Relaxed structures from a DFT study of BN(CH3)2 adsorbed on Mo(321)

They can include metastable forms and reference structures, such as a clean host or a free molecule. Learned potentials proposed many of the starting structures, and made any amorphous part.

A slab (BC2H6Mo66N), relaxed in rev-vdW-DF2 with the first 30 atoms held:
76
Lattice="9.9571 0 0 -1.9914 11.1768 0 0 0 25" pbc="T T F"
Mo 0 0 6
Mo 7.966 1.863 6
Mo 5.974 3.726 6
Mo 3.983 5.588 6
Mo 1.991 7.451 6
Mo 0 9.314 6
Mo 2.987 0.532 6.841
Mo 0.996 2.395 6.841
Mo 8.961 4.258 6.841
Mo 6.97 6.121 6.841
Mo 4.978 7.983 6.841
Mo 2.987 9.846 6.841
Mo 5.974 1.065 7.683
Mo 3.983 2.927 7.683
Mo 1.991 4.79 7.683
Mo 0 6.653 7.683
Mo 7.966 8.516 7.683
Mo 5.974 10.379 7.683
Mo 8.961 1.597 8.525
Mo 6.97 3.46 8.525
Mo 4.978 5.322 8.525
Mo 2.987 7.185 8.525
Mo 0.996 9.048 8.525
Mo -0.996 10.911 8.525
Mo 3.983 0.266 9.366
Mo 1.991 2.129 9.366
Mo 0 3.992 9.366
Mo 7.966 5.854 9.366
Mo 5.974 7.717 9.366
Mo 3.983 9.58 9.366
Mo 6.991 0.786 10.219
Mo 4.998 2.648 10.221
Mo 3.005 4.512 10.213
Mo 1.005 6.38 10.184
Mo -0.976 8.24 10.22
Mo 6.99 10.113 10.216
Mo 0.042 1.308 11.075
Mo 8.008 3.163 11.068
Mo 6.02 5.032 11.067
Mo 4.022 6.888 11.063
Mo 2.033 8.758 11.068
Mo 0.039 10.625 11.071
Mo 3.016 1.842 11.928
Mo 1.041 3.706 11.899
Mo -0.969 5.574 11.895
Mo 7.021 7.448 11.885
Mo 5.014 9.281 11.918
Mo 3.023 11.141 11.917
Mo 1.97 6.123 12.71
Mo 7.991 0.517 12.773
Mo 6.006 2.372 12.787
Mo 4.041 4.234 12.785
Mo 0.02 7.99 12.769
Mo 7.989 9.848 12.777
Mo 0.964 1.096 13.496
Mo 8.975 2.938 13.491
Mo 6.961 4.802 13.475
Mo 4.955 6.628 13.517
Mo 2.954 8.507 13.534
Mo 0.973 10.378 13.484
Mo 3.941 1.563 14.234
Mo -0.069 5.313 14.209
Mo 7.916 7.176 14.211
Mo 5.945 9.017 14.232
Mo 3.958 10.863 14.228
Mo 2.068 3.544 14.319
B 3.197 5.624 14.545
N 2.824 5.058 15.882
H 1.099 6.301 16.049
H 4.657 4.03 16.141
C 1.859 5.816 16.695
C 3.915 4.56 16.751
H 2.371 6.642 17.223
H 4.413 5.409 17.253
H 1.366 5.163 17.431
H 3.503 3.879 17.512

A slab (BC2H6Mo66N), relaxed in rev-vdW-DF2 with the first 30 atoms held:
76
Lattice="9.9571 0 0 -1.9914 11.1768 0 0 0 25" pbc="T T F"
Mo 0 0 6
Mo 7.966 1.863 6
Mo 5.974 3.726 6
Mo 3.983 5.588 6
Mo 1.991 7.451 6
Mo 0 9.314 6
Mo 2.987 0.532 6.841
Mo 0.996 2.395 6.841
Mo 8.961 4.258 6.841
Mo 6.97 6.121 6.841
Mo 4.978 7.983 6.841
Mo 2.987 9.846 6.841
Mo 5.974 1.065 7.683
Mo 3.983 2.927 7.683
Mo 1.991 4.79 7.683
Mo 0 6.653 7.683
Mo 7.966 8.516 7.683
Mo 5.974 10.379 7.683
Mo 8.961 1.597 8.525
Mo 6.97 3.46 8.525
Mo 4.978 5.322 8.525
Mo 2.987 7.185 8.525
Mo 0.996 9.048 8.525
Mo -0.996 10.911 8.525
Mo 3.983 0.266 9.366
Mo 1.991 2.129 9.366
Mo 0 3.992 9.366
Mo 7.966 5.854 9.366
Mo 5.974 7.717 9.366
Mo 3.983 9.58 9.366
Mo 6.981 0.793 10.187
Mo 4.996 2.649 10.222
Mo 3.006 4.515 10.214
Mo 1.016 6.377 10.217
Mo -0.975 8.245 10.219
Mo 6.989 10.104 10.21
Mo 0.044 1.294 11.062
Mo 8.006 3.17 11.071
Mo 6.013 5.033 11.065
Mo 4.016 6.895 11.072
Mo 2.033 8.756 11.069
Mo 0.037 10.637 11.083
Mo 3.027 1.845 11.911
Mo 1.036 3.679 11.924
Mo -0.959 5.573 11.904
Mo 7.006 7.415 11.901
Mo 5.018 9.291 11.905
Mo 3.023 11.156 11.911
Mo 7.968 0.535 12.729
Mo 5.987 2.39 12.768
Mo 3.994 4.269 12.782
Mo 2.001 6.116 12.766
Mo 0.039 7.98 12.778
Mo 8.014 9.805 12.785
Mo 8.922 2.984 13.476
Mo 6.928 4.813 13.488
Mo 4.926 6.637 13.489
Mo 2.986 8.54 13.498
Mo 1.014 10.409 13.481
Mo 0.922 1.033 13.608
Mo 3.982 1.578 14.221
Mo 1.976 3.468 14.226
Mo -0.022 5.319 14.219
Mo 7.925 7.155 14.227
Mo 6.006 9.035 14.229
Mo 4.008 10.918 14.241
B 7.087 11.057 14.577
N -0.054 0.51 15.648
H 8.621 2.204 15.813
H -0.811 9.994 15.956
C 9.275 1.576 16.446
C -1.246 10.817 16.537
H 0.086 2.213 16.911
H 1.553 0.228 16.999
H 8.636 1.132 17.233
H 8.067 10.396 17.332
